Relaxed surfaces of In2SbSe (P4/mmm)

Miller indices refer to the conventional cell with roughly a = 4.2 Å, c = 6.1 Å. A slab's termination, or an adsorbate's site, needn't be the most stable one. Unless it was free, the lattice is the bulk crystal's, which may come from another functional.

A (110) slab (6 In, 3 Sb and 3 Se atoms), relaxed in RPBE:
12
Lattice="6.0524 0 0 0 6.1186 0 0 0 20.4586" pbc="T T F"
Sb 3.026 0 7.12
In 3.026 3.059 7.211
In 0 0 7.33
Se 0 3.059 7.312
Se 0 0 10.229
In 3.026 0 10.229
In 0 3.059 10.229
Sb 3.026 3.059 10.229
In 0 0 13.129
Se 0 3.059 13.147
In 3.026 3.059 13.247
Sb 3.026 0 13.339

A (110) slab with CO added as an adsorbate (1 C, 6 In, 1 O, 3 Sb and 3 Se atoms), relaxed in RPBE with the first 8 atoms held:
14
Lattice="6.0524 0 0 0 6.1186 0 0 0 20.4586" pbc="T T F"
Sb 3.026 0 5.87
In 3.026 3.059 5.961
In 0 0 6.08
Se 0 3.059 6.062
Se 0 0 8.979
In 3.026 0 8.979
In 0 3.059 8.979
Sb 3.026 3.059 8.979
In 0.01 6.116 11.846
Se 0.011 3.062 11.884
In 3.172 3.063 11.972
Sb 3.03 0.002 12.104
C 2.343 2.505 16.272
O 1.594 1.897 16.878

A (110) slab (6 In, 3 Sb and 3 Se atoms), relaxed in RPBE with the first 8 atoms held:
12
Lattice="6.0524 0 0 0 6.1186 0 0 0 20.4586" pbc="T T F"
Sb 3.026 0 5.87
In 3.026 3.059 5.961
In 0 0 6.08
Se 0 3.059 6.062
Se 0 0 8.979
In 3.026 0 8.979
In 0 3.059 8.979
Sb 3.026 3.059 8.979
In 0.01 6.116 11.846
Se 0.011 3.062 11.884
In 3.172 3.063 11.972
Sb 3.03 0.002 12.104

A (110) slab with CO2H added as an adsorbate (1 C, 1 H, 6 In, 2 O, 3 Sb and 3 Se atoms), relaxed in RPBE with the first 8 atoms held:
16
Lattice="6.0524 0 0 0 6.1186 0 0 0 20.4586" pbc="T T F"
Sb 3.026 0 5.87
In 3.026 3.059 5.961
In 0 0 6.08
Se 0 3.059 6.062
Se 0 0 8.979
In 3.026 0 8.979
In 0 3.059 8.979
Sb 3.026 3.059 8.979
In 6.023 0.122 11.896
Se 6.046 3.022 11.86
In 2.888 3.042 11.986
Sb 3.012 6.093 12.539
C 3.055 0.002 14.811
O 4.355 0.082 15.23
O 2.1 6.075 15.555
H 4.349 0.092 16.214
